Relaxed structures: CdAl4Sb4Se

In CdAl4Sb4Se, every Al atom was replaced by Sc, Ga or In. Each began in the structure of CdAl4Sb4Se, and the atoms and the lattice relaxed within its symmetry.

CdAl4Sb4Se (R3m), relaxed in r2SCAN (VASP):
{"group": "R3m", "cell": {"a": 4.367, "c": 53.372}, "sites": [["Al", "3a", 0, 0, 0.2041], ["Al", "3a", 0, 0, 0.4037], ["Al", "3a", 0, 0, 0.6042], ["Al", "3a", 0, 0, 0.8039], ["Cd", "3a", 0, 0, 0.002], ["Sb", "3a", 0, 0, 0.0539], ["Sb", "3a", 0, 0, 0.2544], ["Sb", "3a", 0, 0, 0.454], ["Sb", "3a", 0, 0, 0.8542], ["Se", "3a", 0, 0, 0.6494]]}

CdSc4Sb4Se (R3m), relaxed in PBEsol (VASP):
{"group": "R3m", "cell": {"a": 4.518, "c": 56.653}, "sites": [["Cd", "3a", 0, 0, 0.0016], ["Sb", "3a", 0, 0, 0.0501], ["Sb", "3a", 0, 0, 0.2556], ["Sb", "3a", 0, 0, 0.4518], ["Sb", "3a", 0, 0, 0.8537], ["Sc", "3a", 0, 0, 0.2056], ["Sc", "3a", 0, 0, 0.4017], ["Sc", "3a", 0, 0, 0.6075], ["Sc", "3a", 0, 0, 0.8037], ["Se", "3a", 0, 0, 0.6526]]}

CdGa4Sb4Se (R3m), relaxed in r2SCAN (VASP):
{"group": "R3m", "cell": {"a": 4.336, "c": 53.216}, "sites": [["Cd", "3a", 0, 0, 0.9978], ["Ga", "3a", 0, 0, 0.196], ["Ga", "3a", 0, 0, 0.3965], ["Ga", "3a", 0, 0, 0.5958], ["Ga", "3a", 0, 0, 0.7961], ["Sb", "3a", 0, 0, 0.1459], ["Sb", "3a", 0, 0, 0.5458], ["Sb", "3a", 0, 0, 0.746], ["Sb", "3a", 0, 0, 0.9456], ["Se", "3a", 0, 0, 0.3506]]}

CdGa4Sb4Se (R3m), relaxed in PBEsol (VASP):
{"group": "R3m", "cell": {"a": 4.32, "c": 52.931}, "sites": [["Cd", "3a", 0, 0, 0.998], ["Ga", "3a", 0, 0, 0.1961], ["Ga", "3a", 0, 0, 0.3963], ["Ga", "3a", 0, 0, 0.596], ["Ga", "3a", 0, 0, 0.7961], ["Sb", "3a", 0, 0, 0.1459], ["Sb", "3a", 0, 0, 0.5459], ["Sb", "3a", 0, 0, 0.7459], ["Sb", "3a", 0, 0, 0.9458], ["Se", "3a", 0, 0, 0.3502]]}

CdIn4Sb4Se (R3m), relaxed in PBEsol (VASP):
{"group": "R3m", "cell": {"a": 4.571, "c": 55.509}, "sites": [["Cd", "3a", 0, 0, 0.9987], ["In", "3a", 0, 0, 0.1968], ["In", "3a", 0, 0, 0.3942], ["In", "3a", 0, 0, 0.5983], ["In", "3a", 0, 0, 0.7953], ["Sb", "3a", 0, 0, 0.1459], ["Sb", "3a", 0, 0, 0.5473], ["Sb", "3a", 0, 0, 0.7443], ["Sb", "3a", 0, 0, 0.9487], ["Se", "3a", 0, 0, 0.3467]]}

CdSc4Sb4Se (R3m), held on the lattice of CdAl4Sb4Se, relaxed in r2SCAN (VASP):
{"group": "R3m", "cell": {"a": 4.367, "c": 53.371}, "sites": [["Cd", "3a", 0, 0, 0.9999], ["Sb", "3a", 0, 0, 0.1459], ["Sb", "3a", 0, 0, 0.5479], ["Sb", "3a", 0, 0, 0.7438], ["Sb", "3a", 0, 0, 0.9502], ["Sc", "3a", 0, 0, 0.1967], ["Sc", "3a", 0, 0, 0.3925], ["Sc", "3a", 0, 0, 0.5988], ["Sc", "3a", 0, 0, 0.7945], ["Se", "3a", 0, 0, 0.3461]]}

CdSc4Sb4Se (R3m), held on the lattice of CdAl4Sb4Se, relaxed in PBEsol (VASP):
{"group": "R3m", "cell": {"a": 4.355, "c": 53.12}, "sites": [["Cd", "3a", 0, 0, 0.9997], ["Sb", "3a", 0, 0, 0.0497], ["Sb", "3a", 0, 0, 0.2563], ["Sb", "3a", 0, 0, 0.4521], ["Sb", "3a", 0, 0, 0.8542], ["Sc", "3a", 0, 0, 0.2055], ["Sc", "3a", 0, 0, 0.4012], ["Sc", "3a", 0, 0, 0.6076], ["Sc", "3a", 0, 0, 0.8034], ["Se", "3a", 0, 0, 0.6541]]}
